Relaxed structures: P63/m Nb3Te4(10-10) on Pm-3m ScRh3(100)

3 cells of Nb3Te4(10-10) on 8 of ScRh3(100), with [0001] along [011]; the film is strained by +2.4% and +0.5% in the plane and −1.4% along its normal. The learned potential PET-MAD placed the film on the substrate, for up to three pairs of terminations. DFT then relaxed up to 6 Å on each side of the interface, with the rest of the substrate held and the rest of the film rigid, and the same atoms of each slab alone.

The interface (36 Nb, 72 Rh, 24 Sc and 48 Te atoms), relaxed in r2SCAN+rVV10:
180
Lattice="7.7817 7.7817 0 -7.7817 7.7817 0 0 0 40.96" pbc="T T F"
Sc -3.888 3.891 6.543
Sc 0.003 3.891 6.543
Sc -7.779 7.782 6.543
Sc -3.888 7.782 6.543
Sc 0.003 7.782 6.543
Sc 3.893 7.782 6.543
Sc -3.888 11.673 6.543
Sc 0.003 11.673 6.543
Rh -1.944 1.946 6.569
Rh 1.947 1.946 6.569
Rh -5.835 5.836 6.569
Rh -1.944 5.836 6.569
Rh 1.947 5.836 6.569
Rh 5.838 5.836 6.569
Rh -1.944 9.727 6.569
Rh 1.947 9.727 6.569
Rh 0 1.946 8.453
Rh -1.945 3.89 8.453
Rh 1.946 3.89 8.453
Rh -3.891 5.837 8.453
Rh 0 5.837 8.453
Rh 3.891 5.837 8.453
Rh -5.836 7.781 8.453
Rh -1.945 7.781 8.453
Rh 1.946 7.781 8.453
Rh 5.837 7.781 8.453
Rh -3.891 9.728 8.453
Rh 0 9.728 8.453
Rh 3.891 9.728 8.453
Rh -1.945 11.672 8.453
Rh 1.946 11.672 8.453
Rh 0 13.619 8.453
Sc -0.002 0.003 10.398
Rh -1.946 1.947 10.38
Rh 1.945 1.947 10.38
Sc -3.893 3.894 10.398
Sc -0.002 3.894 10.398
Sc 3.889 3.894 10.398
Rh -5.837 5.838 10.38
Rh -1.946 5.838 10.38
Rh 1.944 5.838 10.38
Rh 5.835 5.838 10.38
Sc -3.893 7.784 10.398
Sc -0.002 7.784 10.398
Sc 3.889 7.784 10.398
Rh -1.946 9.729 10.38
Rh 1.944 9.729 10.38
Sc -0.002 11.675 10.398
Rh 1.926 3.854 12.337
Rh -3.911 5.823 12.32
Rh -0.019 5.798 12.32
Rh 3.929 5.858 12.337
Rh -5.86 7.778 12.35
Rh -1.966 7.773 12.267
Rh 1.985 7.802 12.32
Rh -3.9 9.704 12.294
Rh 0.009 9.748 12.267
Rh -1.922 11.682 12.293
Rh 1.96 11.693 12.32
Rh 0.003 13.643 12.349
Rh -0.024 1.937 12.377
Rh -1.951 3.854 12.36
Rh 5.843 7.806 12.38
Rh 3.928 9.732 12.362
Rh 1.965 5.82 14.091
Sc -0.06 7.843 14.08
Sc -3.812 11.598 14.15
Rh -5.835 5.835 14.247
Rh -1.986 5.833 14.203
Sc -3.877 7.779 14.219
Rh -1.925 9.706 14.212
Rh 1.948 9.768 14.202
Sc 0.002 11.661 14.217
Sc -0.064 3.8 14.334
Sc -3.866 3.867 14.321
Sc 3.982 7.843 14.343
Rh -5.834 9.682 14.29
Rh -1.903 13.616 14.296
Sc -0.054 0.054 14.386
Rh -1.96 1.961 14.669
Rh 0.038 5.935 15.947
Rh 2.027 3.965 16.01
Rh 3.813 5.749 16.028
Rh 1.842 7.75 15.954
Rh -3.948 5.88 16.141
Rh -1.907 7.775 16.085
Rh -3.787 9.677 16.126
Rh 0.006 9.691 16.084
Rh -1.89 11.565 16.126
Rh 1.896 11.722 16.141
Rh -5.794 7.725 16.171
Rh 0.06 13.577 16.173
Rh -1.969 4.298 16.473
Rh 3.496 9.758 16.468
Rh 0.296 2.047 16.651
Rh 5.743 7.49 16.656
Nb -2.037 2.048 17.627
Nb 0.463 4.603 17.87
Nb 3.202 7.349 17.862
Te -7.59 7.601 18.211
Te -5.163 10.309 18.218
Te -2.499 12.956 18.213
Te -1.858 4.334 19.312
Te 0.833 6.972 19.308
Te 3.463 9.661 19.318
Nb 0.167 2.265 19.685
Nb 2.853 4.964 19.668
Nb 5.528 7.63 19.692
Te -5.683 8.261 21.2
Te -3.082 10.863 21.192
Te -0.481 13.462 21.201
Te 1.042 4.131 21.737
Te 3.674 6.767 21.744
Te -1.557 1.581 21.807
Te -4.633 4.651 21.797
Te -2.008 7.217 21.771
Te 0.582 9.809 21.773
Nb 0.741 7.065 22.246
Nb -1.886 4.469 22.255
Nb 3.334 9.689 22.256
Nb -3.972 9.153 23.208
Nb -1.378 11.747 23.208
Nb 1.216 14.341 23.208
Nb 0.898 1.734 23.374
Nb 3.492 4.327 23.374
Nb 6.086 6.921 23.374
Nb -3.822 3.851 24.34
Nb -1.228 6.445 24.34
Nb 1.365 9.039 24.34
Te -1.067 3.704 24.811
Te 1.527 6.298 24.811
Te -4.122 6.728 24.796
Te 4.121 8.892 24.811
Te -1.528 9.322 24.796
Te 1.066 11.916 24.796
Te 0.011 0.042 25.391
Te 2.605 2.636 25.391
Te 5.199 5.23 25.391
Nb -5.903 5.928 26.927
Nb -3.309 8.522 26.927
Nb -0.715 11.116 26.927
Te -3.953 3.953 27.302
Te -1.359 6.547 27.302
Te 1.235 9.141 27.302
Te -5.613 8.233 28.462
Te -3.019 10.826 28.462
Te -0.425 13.42 28.462
Nb -3.659 6.263 28.839
Nb -1.065 8.857 28.839
Nb 1.529 11.451 28.839
Te -1.85 4.456 30.456
Te 0.743 7.05 30.456
Te 3.337 9.644 30.456
Te -0.818 0.833 30.753
Te 1.776 3.426 30.753
Te 4.37 6.02 30.753
Te -5.538 5.553 30.961
Te -2.945 8.147 30.961
Te -0.351 10.741 30.961
Nb -5.848 8.456 31.359
Nb -3.254 11.05 31.359
Nb -0.66 13.644 31.359
Nb -2.68 2.689 32.45
Nb -0.086 5.283 32.45
Nb 2.508 7.877 32.45
Nb -3.132 5.742 32.536
Nb -0.538 8.336 32.536
Nb 2.056 10.93 32.536
Nb -0.158 0.176 33.314
Nb 2.436 2.77 33.314
Nb 5.03 5.364 33.314
Te -5.232 7.841 34.041
Te -2.638 10.434 34.041
Te -0.044 13.028 34.041
Te -0.32 2.926 34.185
Te 2.274 5.52 34.185
Te 4.868 8.114 34.185
Te -3.998 4.013 34.501
Te -1.404 6.607 34.501
Te 1.19 9.201 34.501

The strained slab of P63/m Nb3Te4(10-10) alone (36 Nb and 48 Te atoms), relaxed in r2SCAN+rVV10:
84
Lattice="7.7817 7.7817 0 -7.7817 7.7817 0 0 0 30.24" pbc="T T F"
Nb -1.838 1.854 6.799
Nb 0.756 4.448 6.798
Nb 3.351 7.043 6.798
Te -7.731 7.743 6.807
Te -5.137 10.337 6.804
Te -2.543 12.931 6.805
Te -1.663 4.273 8.101
Te 0.932 6.867 8.101
Te 3.525 9.461 8.102
Nb 0.348 2.264 8.438
Nb 2.94 4.855 8.438
Nb 5.533 7.45 8.438
Te -5.62 8.207 10.066
Te -3.026 10.8 10.066
Te -0.432 13.394 10.066
Te -1.474 1.494 10.643
Te 1.12 4.088 10.643
Te -4.533 4.546 10.639
Te 3.714 6.682 10.643
Te -1.94 7.14 10.639
Te 0.654 9.734 10.639
Nb -1.784 4.395 11.126
Nb 0.81 6.989 11.126
Nb 3.404 9.583 11.126
Nb -3.917 9.094 12.083
Nb -1.323 11.687 12.083
Nb 1.27 14.281 12.083
Nb 0.952 1.674 12.25
Nb 3.546 4.268 12.25
Nb 6.14 6.861 12.25
Nb -3.768 3.791 13.215
Nb -1.174 6.385 13.215
Nb 1.42 8.979 13.215
Te -1.012 3.644 13.687
Te 1.582 6.238 13.687
Te -4.068 6.668 13.672
Te 4.176 8.832 13.687
Te -1.474 9.262 13.672
Te 1.12 11.856 13.672
Te -7.716 7.764 14.267
Te -5.122 10.358 14.267
Te -2.529 12.952 14.267
Nb -5.848 5.868 15.803
Nb -3.254 8.462 15.803
Nb -0.66 11.056 15.803
Te -1.304 6.487 16.178
Te 1.29 9.081 16.178
Te 3.884 11.675 16.178
Te -5.558 8.173 17.338
Te -2.964 10.767 17.338
Te -0.37 13.36 17.338
Nb -3.604 6.203 17.715
Nb -1.01 8.797 17.715
Nb 1.584 11.391 17.715
Te -1.796 4.396 19.332
Te 0.798 6.99 19.332
Te 3.392 9.584 19.332
Te -0.763 0.773 19.629
Te 1.831 3.366 19.629
Te 4.424 5.96 19.629
Te -5.484 5.493 19.837
Te -2.89 8.087 19.837
Te -0.296 10.681 19.837
Nb -5.793 8.396 20.234
Nb -3.199 10.99 20.234
Nb -0.606 13.584 20.234
Nb -2.626 2.629 21.326
Nb -0.032 5.223 21.326
Nb 2.562 7.817 21.326
Nb -3.077 5.682 21.412
Nb -0.483 8.276 21.412
Nb 2.11 10.87 21.412
Nb -0.104 0.116 22.19
Nb 2.49 2.71 22.19
Nb 5.084 5.304 22.19
Te -5.178 7.781 22.917
Te -2.584 10.374 22.917
Te 0.01 12.968 22.917
Te -0.265 2.866 23.061
Te 2.329 5.46 23.061
Te 4.923 8.053 23.061
Te -3.943 3.953 23.376
Te -1.349 6.547 23.376
Te 1.244 9.141 23.376

The interface (36 Nb, 72 Rh, 24 Sc and 48 Te atoms), relaxed in r2SCAN+rVV10:
180
Lattice="7.7817 7.7817 0 -7.7817 7.7817 0 0 0 40.96" pbc="T T F"
Sc -3.888 3.891 6.533
Sc 0.003 3.891 6.533
Sc -7.779 7.782 6.533
Sc -3.888 7.782 6.533
Sc 0.003 7.782 6.533
Sc 3.893 7.782 6.533
Sc -3.888 11.673 6.533
Sc 0.003 11.673 6.533
Rh -1.944 1.946 6.56
Rh 1.947 1.946 6.56
Rh -5.835 5.836 6.56
Rh -1.944 5.836 6.56
Rh 1.947 5.836 6.56
Rh 5.838 5.836 6.56
Rh -1.944 9.727 6.56
Rh 1.947 9.727 6.56
Rh 0 1.946 8.443
Rh -1.945 3.89 8.443
Rh 1.946 3.89 8.443
Rh -3.891 5.837 8.443
Rh 0 5.837 8.443
Rh 3.891 5.837 8.443
Rh -5.836 7.781 8.443
Rh -1.945 7.781 8.443
Rh 1.946 7.781 8.443
Rh 5.837 7.781 8.443
Rh -3.891 9.728 8.443
Rh 0 9.728 8.443
Rh 3.891 9.728 8.443
Rh -1.945 11.672 8.443
Rh 1.946 11.672 8.443
Rh 0 13.619 8.443
Sc -0.002 0.003 10.388
Rh -1.946 1.947 10.37
Rh 1.945 1.947 10.37
Sc -3.893 3.894 10.388
Sc -0.002 3.894 10.388
Sc 3.889 3.894 10.388
Rh -5.837 5.838 10.37
Rh -1.946 5.838 10.37
Rh 1.944 5.838 10.37
Rh 5.835 5.838 10.37
Sc -3.893 7.784 10.388
Sc -0.002 7.784 10.388
Sc 3.889 7.784 10.388
Rh -1.946 9.729 10.37
Rh 1.944 9.729 10.37
Sc -0.002 11.675 10.388
Rh 0.011 1.944 12.304
Rh -1.944 3.893 12.323
Rh 1.937 3.903 12.305
Rh 3.886 5.837 12.308
Rh -3.892 5.853 12.317
Rh -0.004 5.856 12.325
Rh -5.844 7.779 12.318
Rh 1.926 7.783 12.335
Rh 5.849 7.767 12.3
Rh -3.881 9.715 12.307
Rh -0.011 9.722 12.345
Rh 3.881 9.729 12.318
Rh -1.927 11.674 12.326
Rh 1.929 11.677 12.309
Rh -0.01 13.624 12.33
Rh -1.936 7.793 12.352
Rh -1.911 1.918 14.194
Sc 0.008 3.921 14.241
Sc -3.952 3.956 14.243
Sc 3.938 7.749 14.169
Rh -5.83 9.731 14.204
Rh 1.919 9.726 14.246
Sc -3.881 11.661 14.153
Sc 0.025 11.7 14.237
Rh -1.927 5.836 14.276
Rh 1.946 5.816 14.296
Rh 5.824 5.852 14.323
Sc 0.002 7.745 14.322
Sc -3.887 7.779 14.264
Sc 7.753 7.786 14.302
Rh -1.941 9.741 14.293
Rh 1.913 13.633 14.273
Rh 3.937 9.737 15.925
Rh -1.944 3.792 16.041
Rh 0.052 1.958 16.139
Rh 2.009 3.794 16.135
Rh 3.841 5.768 16.135
Rh -3.927 5.865 16.146
Rh 2.044 7.81 16.106
Rh -1.996 7.767 16.231
Rh -5.849 7.879 16.196
Rh -3.918 9.781 16.166
Rh -0.02 9.808 16.161
Rh -1.994 11.746 16.199
Rh -0.05 13.683 16.224
Rh -0.019 5.807 16.388
Rh 1.844 11.816 16.415
Rh 5.769 7.768 16.55
Te -2.168 5.376 18.003
Te 0.34 7.933 18
Te -5.746 6.195 18.16
Te 3.096 10.355 18.192
Te -0.537 11.41 18.3
Te -1.145 1.69 18.373
Te 4.073 6.851 18.433
Te -3.122 8.833 18.417
Nb -3.652 11.64 18.376
Te 1.333 4.363 18.487
Nb -5.957 9.369 18.58
Nb -0.822 14.32 18.72
Nb -2.951 3.633 20.003
Nb -0.403 6.15 19.999
Nb 2.066 8.639 20.03
Nb -3.422 6.536 20.131
Nb 1.717 11.751 20.11
Nb -0.831 9.118 20.165
Nb -0.368 0.796 20.866
Nb 2.221 3.374 20.879
Nb 4.944 6.124 20.895
Te -2.812 11.131 21.114
Te -5.39 8.439 21.21
Te -0.136 13.641 21.351
Te -0.574 3.686 21.498
Te 2.039 6.248 21.505
Te 4.58 8.925 21.466
Te -4.307 4.808 22.119
Te 0.894 10.018 22.15
Te -1.705 7.386 22.159
Nb -2.341 2.863 23.582
Nb 0.253 5.457 23.582
Nb 2.847 8.051 23.582
Te -0.391 0.889 23.957
Te 2.203 3.483 23.957
Te 4.797 6.077 23.957
Te -2.051 5.168 25.117
Te 0.543 7.762 25.117
Te 3.137 10.356 25.117
Nb -0.097 3.199 25.494
Nb 2.497 5.793 25.494
Nb 5.091 8.387 25.494
Te -6.005 9.074 27.03
Te -3.411 11.668 27.03
Te -0.818 14.262 27.03
Te -1.876 2.391 27.624
Te 0.718 4.985 27.624
Te -4.926 5.413 27.616
Te 3.312 7.579 27.624
Te -2.332 8.007 27.616
Te 0.262 10.601 27.616
Nb -2.172 5.265 28.086
Nb 0.422 7.859 28.086
Nb 3.016 10.452 28.086
Nb -6.895 7.386 29.045
Nb -4.301 9.98 29.045
Nb -1.707 12.574 29.045
Nb 0.569 2.56 29.212
Nb 3.163 5.154 29.212
Nb 5.756 7.748 29.212
Nb -4.155 4.66 30.179
Nb -1.561 7.253 30.179
Nb 1.033 9.847 30.179
Te -4.449 7.546 30.63
Te -1.855 10.14 30.63
Te 0.739 12.734 30.63
Te -1.406 4.509 30.668
Te 1.188 7.103 30.668
Te 3.781 9.697 30.668
Te -0.326 0.854 31.221
Te 2.268 3.448 31.221
Te 4.862 6.042 31.221
Nb -6.254 6.766 32.791
Nb -3.66 9.36 32.791
Nb -1.066 11.954 32.791
Te -4.228 4.727 33.207
Te -1.634 7.321 33.207
Te 0.96 9.915 33.207
Nb -4.114 7.209 34.436
Te -5.995 9.102 34.423
Nb -1.52 9.802 34.436
Te -3.402 11.696 34.423
Nb 1.074 12.396 34.436
Te -0.808 14.29 34.423

The strained slab of P63/m Nb3Te4(10-10) alone (36 Nb and 48 Te atoms), relaxed in r2SCAN+rVV10:
84
Lattice="7.7817 7.7817 0 -7.7817 7.7817 0 0 0 30.24" pbc="T T F"
Te -2.104 5.233 6.784
Te 0.49 7.827 6.784
Te 3.084 10.421 6.784
Te -5.743 6.277 7.197
Te -3.149 8.871 7.196
Te -0.555 11.465 7.196
Te -0.843 1.378 7.345
Te 1.751 3.971 7.345
Te 4.345 6.565 7.345
Nb -5.904 9.032 8.041
Nb -3.31 11.627 8.041
Nb -0.716 14.221 8.041
Nb -2.909 3.444 8.756
Nb -0.316 6.039 8.756
Nb 2.279 8.633 8.756
Nb -3.368 6.498 8.897
Nb -0.775 9.092 8.897
Nb 1.819 11.685 8.897
Nb -0.194 0.727 10.017
Nb 2.4 3.321 10.017
Nb 4.993 5.915 10.017
Te -0.522 3.651 10.385
Te 2.072 6.244 10.385
Te 4.666 8.838 10.385
Te -5.211 8.337 10.592
Te -2.617 10.931 10.591
Te -0.023 13.524 10.592
Te -4.152 4.688 10.888
Te -1.558 7.282 10.889
Te 1.036 9.876 10.889
Nb -2.369 2.91 12.526
Nb 0.225 5.503 12.526
Nb 2.819 8.097 12.526
Te -0.419 0.935 12.9
Te 2.175 3.529 12.9
Te 4.769 6.123 12.9
Te -2.079 5.215 14.06
Te 0.515 7.808 14.06
Te 3.109 10.402 14.06
Nb -0.125 3.245 14.437
Nb 2.469 5.839 14.437
Nb 5.063 8.433 14.437
Te -6.033 9.12 15.973
Te -3.439 11.714 15.973
Te -0.845 14.308 15.973
Te -1.904 2.437 16.567
Te 0.69 5.031 16.567
Te -4.954 5.459 16.559
Te 3.284 7.625 16.567
Te -2.36 8.053 16.559
Te 0.234 10.647 16.559
Nb -2.2 5.311 17.029
Nb 0.394 7.905 17.029
Nb 2.988 10.499 17.029
Nb -6.923 7.432 17.988
Nb -4.329 10.026 17.988
Nb -1.735 12.62 17.988
Nb 0.541 2.606 18.154
Nb 3.135 5.2 18.154
Nb 5.729 7.794 18.154
Nb -4.183 4.706 19.122
Nb -1.589 7.3 19.122
Nb 1.005 9.894 19.122
Te -1.434 4.555 19.61
Te 1.16 7.149 19.61
Te -4.477 7.592 19.573
Te 3.754 9.743 19.61
Te -1.883 10.186 19.573
Te 0.711 12.78 19.573
Te -0.354 0.9 20.164
Te 2.24 3.494 20.164
Te 4.834 6.088 20.164
Nb -6.282 6.813 21.734
Nb -3.688 9.407 21.734
Nb -1.094 12.001 21.734
Te -4.256 4.773 22.15
Te -1.662 7.367 22.15
Te 0.932 9.961 22.15
Nb -4.142 7.255 23.379
Te -6.023 9.148 23.366
Nb -1.548 9.849 23.379
Te -3.43 11.742 23.366
Nb 1.046 12.443 23.379
Te -0.836 14.336 23.366

The interface (36 Nb, 72 Rh, 24 Sc and 48 Te atoms), relaxed in r2SCAN+rVV10:
180
Lattice="7.7817 7.7817 0 -7.7817 7.7817 0 0 0 43.2" pbc="T T F"
Rh 0.002 1.945 7.549
Rh -3.889 5.836 7.549
Rh 0.002 5.836 7.549
Rh 3.893 5.836 7.549
Rh -3.889 9.727 7.549
Rh 0.002 9.727 7.549
Rh 3.893 9.727 7.549
Rh 0.002 13.618 7.549
Rh -1.943 3.884 7.551
Rh 1.948 3.884 7.551
Rh -5.834 7.775 7.551
Rh -1.943 7.775 7.551
Rh 1.948 7.775 7.551
Rh 5.839 7.775 7.551
Rh -1.943 11.666 7.551
Rh 1.948 11.666 7.551
Sc 0.002 0.002 9.402
Rh -1.944 1.944 9.376
Sc -3.889 3.893 9.402
Sc 0.002 3.893 9.402
Sc 3.893 3.893 9.402
Rh -5.835 5.835 9.376
Rh -1.944 5.835 9.376
Rh 1.946 5.835 9.376
Sc -3.889 7.784 9.402
Sc 0.002 7.784 9.402
Sc 3.893 7.784 9.402
Rh -5.835 9.726 9.376
Rh -1.945 9.726 9.376
Rh 1.946 9.726 9.376
Sc 0.002 11.675 9.402
Rh -1.944 13.617 9.376
Rh 0.002 1.944 11.323
Rh -1.945 3.887 11.323
Rh 1.946 3.887 11.323
Rh -3.889 5.835 11.323
Rh 0.001 5.835 11.323
Rh 3.892 5.835 11.323
Rh -5.836 7.778 11.323
Rh -1.945 7.778 11.323
Rh 1.946 7.778 11.323
Rh 5.837 7.778 11.323
Rh -3.889 9.726 11.323
Rh 0.002 9.726 11.323
Rh 3.892 9.726 11.323
Rh -1.945 11.668 11.323
Rh 1.946 11.668 11.323
Rh 0.002 13.617 11.323
Rh -5.824 5.835 13.241
Rh -1.938 5.826 13.248
Rh 5.825 5.846 13.242
Sc 3.875 7.797 13.243
Rh -1.946 9.713 13.241
Sc 0.008 11.663 13.234
Sc 0.009 0.009 13.265
Rh -1.939 1.949 13.258
Sc 0.014 3.875 13.281
Sc 3.881 3.881 13.265
Rh 1.94 5.828 13.257
Sc -3.896 7.785 13.258
Sc 0.008 7.781 13.262
Rh -5.833 9.722 13.281
Rh 1.943 9.727 13.267
Sc 3.89 11.663 13.262
Rh -1.95 3.903 15.212
Rh -3.89 5.84 15.18
Rh -0.013 5.839 15.211
Rh 3.849 5.866 15.163
Rh -5.829 7.794 15.23
Rh -1.951 7.778 15.179
Rh 1.947 7.79 15.224
Rh 5.805 7.822 15.163
Rh -3.904 9.719 15.23
Rh 0.016 9.733 15.204
Rh 3.88 9.724 15.225
Rh -1.912 11.651 15.152
Rh 1.938 11.655 15.204
Rh 0.021 13.584 15.153
Rh -0.001 1.937 15.256
Rh 1.953 3.891 15.255
Rh 5.808 5.863 16.936
Sc -3.895 3.944 17.023
Sc -0.04 3.931 17.032
Sc -0.056 7.782 17.022
Sc -3.715 11.645 16.973
Sc 0.026 15.387 16.974
Sc -3.865 7.756 17.061
Sc 3.819 7.853 17.132
Sc -0.015 11.688 17.134
Rh -5.77 5.791 17.17
Rh -1.985 5.873 17.223
Rh 1.956 5.859 17.156
Rh -1.9 9.659 17.171
Rh 5.813 9.717 17.157
Rh 1.907 1.984 17.323
Rh 1.869 9.8 17.282
Te -0.191 1.542 19.166
Te 2.353 4.085 19.166
Te 5.253 6.423 19.321
Te 1.529 7.582 19.405
Te 4.099 10.146 19.41
Te -1.196 5.09 19.575
Te -1.648 10.645 19.55
Te 1.029 13.329 19.551
Te -4.356 8.25 19.803
Nb 1.179 10.506 19.94
Nb -3.941 5.495 20.054
Nb -1.603 7.833 20.053
Nb 1.585 2.31 21.22
Nb 4.142 4.775 21.184
Nb 6.901 7.535 21.184
Nb 3.848 7.828 21.235
Nb -1.312 2.707 21.357
Nb 1.188 5.207 21.356
Nb -0.836 9.883 22.112
Nb 1.791 12.511 22.113
Nb -3.406 7.298 22.218
Te 1.921 9.754 22.513
Te -3.266 4.551 22.599
Te -0.659 7.158 22.598
Te -6.301 7.607 22.732
Te -3.711 10.196 22.732
Te -1.12 12.797 22.657
Te 2.973 6.126 23.285
Te 5.551 8.704 23.285
Te 0.374 3.523 23.396
Nb -5.492 9.392 24.806
Nb -2.899 11.986 24.806
Nb -0.305 14.58 24.806
Te -3.542 7.418 25.181
Te -0.948 10.012 25.181
Te 1.646 12.606 25.181
Te -0.015 1.322 26.341
Te 2.579 3.916 26.341
Te 5.173 6.509 26.341
Nb -5.842 7.134 26.718
Nb -3.248 9.728 26.718
Nb -0.654 12.322 26.718
Te -3.969 5.227 28.254
Te -1.375 7.821 28.254
Te 1.219 10.415 28.254
Te -0.296 4.16 28.84
Te 2.298 6.754 28.84
Te -5.027 8.92 28.848
Te 4.892 9.348 28.84
Te -2.434 11.514 28.848
Te 0.16 14.108 28.848
Nb -0.136 1.418 29.309
Nb 2.458 4.012 29.309
Nb 5.052 6.606 29.309
Nb -2.265 6.133 30.269
Nb 0.329 8.727 30.269
Nb 2.923 11.321 30.269
Nb -5.177 6.495 30.435
Nb -2.583 9.089 30.435
Nb 0.011 11.683 30.435
Nb 0.476 3.407 31.403
Nb 3.07 6.001 31.403
Nb 5.663 8.595 31.403
Te 0.63 0.662 31.891
Te 3.224 3.256 31.891
Te -2.413 3.7 31.854
Te 5.818 5.85 31.891
Te 0.181 6.293 31.854
Te 2.775 8.887 31.854
Te -3.477 7.383 32.445
Te -0.883 9.977 32.445
Te 1.711 12.571 32.445
Nb -1.624 5.514 34.015
Nb 0.97 8.108 34.015
Nb 3.564 10.702 34.015
Te 0.402 3.474 34.431
Te 2.996 6.068 34.431
Te 5.59 8.662 34.431
Te -3.959 5.255 35.647
Te -1.365 7.849 35.647
Te 1.229 10.443 35.647
Nb -2.078 3.362 35.66
Nb 0.516 5.956 35.66
Nb 3.11 8.55 35.66
